Relaxed surfaces of HgCdTe2 (R3m)

Miller indices refer to the conventional cell with roughly a = 4.6 Å, c = 22.8 Å. A slab's termination, or an adsorbate's site, needn't be the most stable one. Unless it was free, the lattice is the bulk crystal's, which may come from another functional.

A (11-20) slab (7 Cd, 7 Hg and 14 Te atoms), relaxed in r2SCAN:
28
Lattice="8.033 0 0 -2.6858 7.5837 0 0 0 28.3148" pbc="T T F"
Te 2.742 0.924 6.991
Te 5.371 4.735 6.956
Cd 2.983 3.571 7.803
Hg -2.347 7.375 7.797
Hg 6.551 3.859 9.337
Cd 3.932 0.059 9.393
Te 6.614 1.008 9.576
Te 1.232 4.798 9.569
Te 2.649 0.986 11.8
Te 5.296 4.759 11.793
Hg 8.003 0.018 11.886
Cd 2.602 3.832 11.872
Cd 3.939 0.05 14.157
Te 6.626 0.99 14.157
Hg 6.597 3.841 14.157
Te 1.257 4.794 14.157
Hg 8.003 0.018 16.429
Cd 2.602 3.832 16.442
Te 2.649 0.986 16.515
Te 5.296 4.759 16.522
Te 6.614 1.008 18.738
Te 1.232 4.798 18.746
Cd 3.932 0.059 18.921
Hg 6.551 3.859 18.978
Cd 2.983 3.571 20.511
Hg -2.347 7.375 20.518
Te 2.742 0.924 21.324
Te 5.371 4.735 21.359

A (01-18) slab (7 Cd, 7 Hg and 14 Te atoms), relaxed in r2SCAN with the first 12 atoms held:
28
Lattice="4.6449 0 0 0 13.1303 0 0 0 28.3131" pbc="T T F"
Te 2.322 4.9 11.833
Hg 0 6.543 11.836
Te 2.322 11.472 11.844
Cd 0 13.103 11.83
Cd 2.322 9.817 14.149
Te 0 1.613 14.153
Hg 2.322 3.256 14.156
Te 0 8.186 14.164
Te 2.322 4.899 16.484
Cd 0 6.531 16.469
Te 2.322 11.457 16.473
Hg 0 13.1 16.476
Te 2.322 4.802 7.014
Te 2.322 11.375 6.988
Cd 0 6.1 7.814
Hg 0 12.678 7.79
Cd 2.322 3.343 9.415
Hg 2.322 9.94 9.407
Te 0 1.685 9.571
Te 0 8.259 9.562
Te 0 8.244 18.737
Te 0 1.674 18.761
Cd 2.322 3.329 18.881
Hg 2.322 9.929 18.928
Hg 0 6.085 20.49
Cd 0 12.661 20.526
Te 2.322 4.786 21.296
Te 2.322 11.365 21.338

A (10-14) slab (10 Cd, 10 Hg and 20 Te atoms), relaxed in r2SCAN with the first 20 atoms held:
40
Lattice="9.2793 0 0 0 9.2898 0 0 0 30.7973" pbc="T T F"
Te 2.325 0 12.116
Te 6.975 0 12.108
Te 2.325 4.645 12.116
Te 6.975 4.645 12.108
Cd 0.004 0 13.76
Hg 4.65 0 13.755
Cd 0.004 4.645 13.76
Hg 4.65 4.645 13.755
Te 0.021 2.322 15.391
Te 4.65 2.322 15.398
Te 0.021 6.967 15.391
Te 4.65 6.967 15.398
Cd 2.329 2.322 17.042
Hg 6.975 2.322 17.038
Cd 2.329 6.967 17.042
Hg 6.975 6.967 17.038
Te 2.346 0 18.673
Te 6.975 0 18.681
Te 2.346 4.645 18.673
Te 6.975 4.645 18.681
Hg 9.273 0 8.598
Cd 4.65 4.645 8.676
Te 4.66 2.01 8.756
Te 0.005 2.627 8.755
Te 0.005 6.663 8.755
Te 4.66 7.28 8.757
Hg 2.341 2.317 10.449
Hg 2.341 6.972 10.449
Cd 6.965 2.318 10.456
Cd 6.965 6.972 10.456
Cd 4.653 4.65 20.338
Hg 0.025 4.655 20.347
Hg 0.025 9.279 20.346
Cd 4.653 9.284 20.338
Te 4.954 2.322 22.025
Te 8.981 2.322 22.037
Te 0.369 6.967 22.043
Te 4.378 6.967 22.026
Cd 7.012 6.968 22.106
Hg 2.328 2.322 22.195

A (01-15) slab (5 Cd, 5 Hg and 10 Te atoms), relaxed in r2SCAN with the first 8 atoms held:
20
Lattice="4.6449 0 0 2.3225 10.1137 0 0 0 28.3125" pbc="T T F"
Hg 4.645 9.561 11.713
Te 2.322 7.961 12.087
Cd 4.645 3.165 13.214
Te 2.322 1.58 13.602
Hg 2.322 6.894 14.724
Te 4.645 5.294 15.099
Cd 2.322 0.498 16.225
Te 2.322 9.027 16.613
Te 2.322 6.649 7.33
Cd 4.645 8.065 7.789
Te 2.322 0.505 8.913
Hg 4.645 1.997 9.297
Cd 2.322 5.97 10.084
Te 4.645 4.378 10.607
Te 2.322 2.753 17.92
Hg 4.645 4.453 17.994
Cd 2.322 7.907 19.333
Te 4.645 6.396 19.886
Hg 2.322 0.997 20.106
Te 2.322 10.082 21.188
